Relaxed structures from a DFT study of P2 adsorbed on Ir(111)

They can include metastable forms and reference structures, such as a clean host or a free molecule. Learned potentials proposed many of the starting structures, and made any amorphous part.

A slab (Ir96P2), relaxed in rev-vdW-DF2 with the first 64 atoms held:
98
Lattice="10.9144 0 0 -5.4572 9.4522 0 0 0 27.5" pbc="T T F"
Ir 1.364 0.788 6
Ir 4.093 0.788 6
Ir 6.822 0.788 6
Ir 9.55 0.788 6
Ir 0 3.151 6
Ir 2.729 3.151 6
Ir 5.457 3.151 6
Ir 8.186 3.151 6
Ir -1.364 5.514 6
Ir 1.364 5.514 6
Ir 4.093 5.514 6
Ir 6.822 5.514 6
Ir -2.729 7.877 6
Ir 0 7.877 6
Ir 2.729 7.877 6
Ir 5.457 7.877 6
Ir 0 0 8.228
Ir 2.729 0 8.228
Ir 5.457 0 8.228
Ir 8.186 0 8.228
Ir -1.364 2.363 8.228
Ir 1.364 2.363 8.228
Ir 4.093 2.363 8.228
Ir 6.822 2.363 8.228
Ir -2.729 4.726 8.228
Ir 0 4.726 8.228
Ir 2.729 4.726 8.228
Ir 5.457 4.726 8.228
Ir -4.093 7.089 8.228
Ir -1.364 7.089 8.228
Ir 1.364 7.089 8.228
Ir 4.093 7.089 8.228
Ir 0 1.575 10.456
Ir 2.729 1.575 10.456
Ir 5.457 1.575 10.456
Ir 8.186 1.575 10.456
Ir -1.364 3.938 10.456
Ir 1.364 3.938 10.456
Ir 4.093 3.938 10.456
Ir 6.822 3.938 10.456
Ir -2.729 6.301 10.456
Ir 0 6.301 10.456
Ir 2.729 6.301 10.456
Ir 5.457 6.301 10.456
Ir -4.093 8.665 10.456
Ir -1.364 8.665 10.456
Ir 1.364 8.665 10.456
Ir 4.093 8.665 10.456
Ir 1.364 0.788 12.684
Ir 4.093 0.788 12.684
Ir 6.822 0.788 12.684
Ir 9.55 0.788 12.684
Ir 0 3.151 12.684
Ir 2.729 3.151 12.684
Ir 5.457 3.151 12.684
Ir 8.186 3.151 12.684
Ir -1.364 5.514 12.684
Ir 1.364 5.514 12.684
Ir 4.093 5.514 12.684
Ir 6.822 5.514 12.684
Ir -2.729 7.877 12.684
Ir 0 7.877 12.684
Ir 2.729 7.877 12.684
Ir 5.457 7.877 12.684
Ir 4.097 2.35 14.866
Ir -1.358 2.363 14.888
Ir 1.371 2.373 14.9
Ir 6.822 2.37 14.901
Ir -2.731 4.73 14.897
Ir 0.013 4.733 14.896
Ir 2.75 4.733 14.91
Ir 5.451 4.733 14.907
Ir -1.365 7.087 14.906
Ir 1.383 7.079 14.915
Ir 4.093 7.079 14.921
Ir 6.808 7.073 14.918
Ir -5.448 9.441 14.898
Ir -2.732 9.446 14.896
Ir 0.01 9.443 14.899
Ir 2.726 9.445 14.89
Ir 0.025 1.592 17.074
Ir 2.744 1.569 17.068
Ir 5.464 1.562 17.067
Ir 8.191 1.598 17.07
Ir -1.349 3.94 17.078
Ir 1.342 3.935 17.083
Ir 4.118 3.853 17.105
Ir 6.87 3.927 17.089
Ir -2.708 6.294 17.09
Ir 0.005 6.298 17.087
Ir -4.056 8.671 17.077
Ir -1.357 8.666 17.079
Ir 1.349 8.677 17.078
Ir 4.099 8.78 17.111
Ir 2.694 6.319 17.312
Ir 5.516 6.297 17.308
P 4.069 5.137 18.941
P 4.133 7.476 18.933

A slab (Ir96P2), relaxed in rev-vdW-DF2 with the first 64 atoms held:
98
Lattice="10.9144 0 0 -5.4572 9.4522 0 0 0 27.5" pbc="T T F"
Ir 1.364 0.788 6
Ir 4.093 0.788 6
Ir 6.822 0.788 6
Ir 9.55 0.788 6
Ir 0 3.151 6
Ir 2.729 3.151 6
Ir 5.457 3.151 6
Ir 8.186 3.151 6
Ir -1.364 5.514 6
Ir 1.364 5.514 6
Ir 4.093 5.514 6
Ir 6.822 5.514 6
Ir -2.729 7.877 6
Ir 0 7.877 6
Ir 2.729 7.877 6
Ir 5.457 7.877 6
Ir 0 0 8.228
Ir 2.729 0 8.228
Ir 5.457 0 8.228
Ir 8.186 0 8.228
Ir -1.364 2.363 8.228
Ir 1.364 2.363 8.228
Ir 4.093 2.363 8.228
Ir 6.822 2.363 8.228
Ir -2.729 4.726 8.228
Ir 0 4.726 8.228
Ir 2.729 4.726 8.228
Ir 5.457 4.726 8.228
Ir -4.093 7.089 8.228
Ir -1.364 7.089 8.228
Ir 1.364 7.089 8.228
Ir 4.093 7.089 8.228
Ir 0 1.575 10.456
Ir 2.729 1.575 10.456
Ir 5.457 1.575 10.456
Ir 8.186 1.575 10.456
Ir -1.364 3.938 10.456
Ir 1.364 3.938 10.456
Ir 4.093 3.938 10.456
Ir 6.822 3.938 10.456
Ir -2.729 6.301 10.456
Ir 0 6.301 10.456
Ir 2.729 6.301 10.456
Ir 5.457 6.301 10.456
Ir -4.093 8.665 10.456
Ir -1.364 8.665 10.456
Ir 1.364 8.665 10.456
Ir 4.093 8.665 10.456
Ir 1.364 0.788 12.684
Ir 4.093 0.788 12.684
Ir 6.822 0.788 12.684
Ir 9.55 0.788 12.684
Ir 0 3.151 12.684
Ir 2.729 3.151 12.684
Ir 5.457 3.151 12.684
Ir 8.186 3.151 12.684
Ir -1.364 5.514 12.684
Ir 1.364 5.514 12.684
Ir 4.093 5.514 12.684
Ir 6.822 5.514 12.684
Ir -2.729 7.877 12.684
Ir 0 7.877 12.684
Ir 2.729 7.877 12.684
Ir 5.457 7.877 12.684
Ir 2.743 0.006 14.906
Ir 5.457 0.007 14.9
Ir -1.362 2.36 14.902
Ir 1.376 2.363 14.901
Ir 4.095 2.362 14.911
Ir 6.815 2.359 14.9
Ir 0.006 4.723 14.9
Ir 2.734 4.715 14.901
Ir 5.459 4.711 14.906
Ir 8.185 4.721 14.898
Ir -4.09 7.088 14.9
Ir -1.36 7.092 14.898
Ir 1.369 7.089 14.902
Ir 4.098 7.084 14.895
Ir 2.733 9.45 14.896
Ir -5.45 9.45 14.895
Ir 0.003 1.562 17.081
Ir 8.21 1.565 17.083
Ir -1.355 3.933 17.081
Ir 6.865 3.947 17.078
Ir 1.341 3.952 17.079
Ir -2.717 6.295 17.081
Ir 0.009 6.296 17.081
Ir 2.742 6.305 17.081
Ir 5.472 6.303 17.081
Ir -1.35 8.623 17.077
Ir 1.385 8.648 17.083
Ir -4.087 8.651 17.081
Ir 4.108 8.656 17.078
Ir 2.678 1.538 17.155
Ir 5.539 1.528 17.16
Ir 4.1 4.002 17.155
P 4.112 2.352 18.798
P 4.093 2.366 20.78
